Relaxed structures: I41/amd Mo2N(001) on Fm-3m NbN(100)

1 cell of Mo2N(001) on 2 of NbN(100), with [010] along [001]; the film is strained by +3.5% and +3.5% in the plane and −3.1% along its normal. The learned potential PET-MAD placed the film on the substrate, for up to three pairs of terminations. DFT then relaxed up to 6 Å on each side of the interface, with the rest of the substrate held and the rest of the film rigid, and the same atoms of each slab alone.

The interface (12 Mo, 18 N and 12 Nb atoms), relaxed in r2SCAN+rVV10:
42
Lattice="3.1143 3.1143 0 -3.1143 3.1143 0 0 0 36" pbc="T T F"
N -3.106 3.116 6.552
N 0.008 3.116 6.552
Nb -1.551 1.558 6.827
Nb -1.551 4.672 6.827
Nb 0.001 0.001 8.75
Nb 0.001 3.116 8.75
N -1.556 1.559 8.937
N 1.558 1.559 8.937
N 0 0 11.103
Nb -1.557 1.557 11.103
Nb 1.557 1.557 11.103
N 0 3.114 11.103
N -1.538 1.757 13.219
N -1.575 4.491 13.229
Nb 0.188 3.13 13.28
Nb 2.928 3.111 13.317
Nb 1.474 4.661 15.346
Nb -1.402 4.679 15.361
N 0.032 0.112 15.514
N 0.024 3.01 15.538
N -1.636 1.654 17.522
N -1.467 4.622 17.648
Nb -0.087 0.136 17.705
Nb 0.086 3.047 17.738
Mo 1.699 4.52 19.617
N -2.909 2.949 19.785
Mo -1.38 4.555 19.796
Mo 0.142 3.014 21.487
N -1.447 1.499 21.696
Mo -3.034 3.141 21.8
Mo -1.432 4.628 23.417
N 0.096 3.1 23.558
Mo -1.511 1.576 23.732
Mo -3.049 3.129 25.295
N -1.398 4.59 25.472
Mo 0.124 3.067 25.624
N -2.946 3.018 27.32
Mo -1.455 1.533 27.369
Mo -1.471 4.66 27.547
Mo 0.156 3.044 29.142
Mo -0.002 0.065 29.257
N -1.523 1.596 29.49

The strained slab of I41/amd Mo2N(001) alone (12 Mo and 6 N atoms), relaxed in r2SCAN+rVV10:
18
Lattice="3.1143 3.1143 0 -3.1143 3.1143 0 0 0 23.04" pbc="T T F"
N 0.008 0.014 6.539
Mo -1.487 1.614 6.767
Mo 1.548 1.579 6.911
Mo 0.022 3.14 8.485
Mo 3.012 3.127 8.653
N 1.443 4.713 8.714
Mo 1.506 1.583 10.404
N -0.065 3.145 10.565
Mo -1.621 1.656 10.745
Mo 3.035 3.183 12.286
N -1.543 4.644 12.463
Mo -0.021 3.121 12.615
N 0.024 6.186 14.311
Mo 1.515 4.701 14.36
Mo 1.499 1.6 14.538
Mo 0.011 3.099 16.133
Mo 2.967 3.234 16.248
N 1.447 4.764 16.481
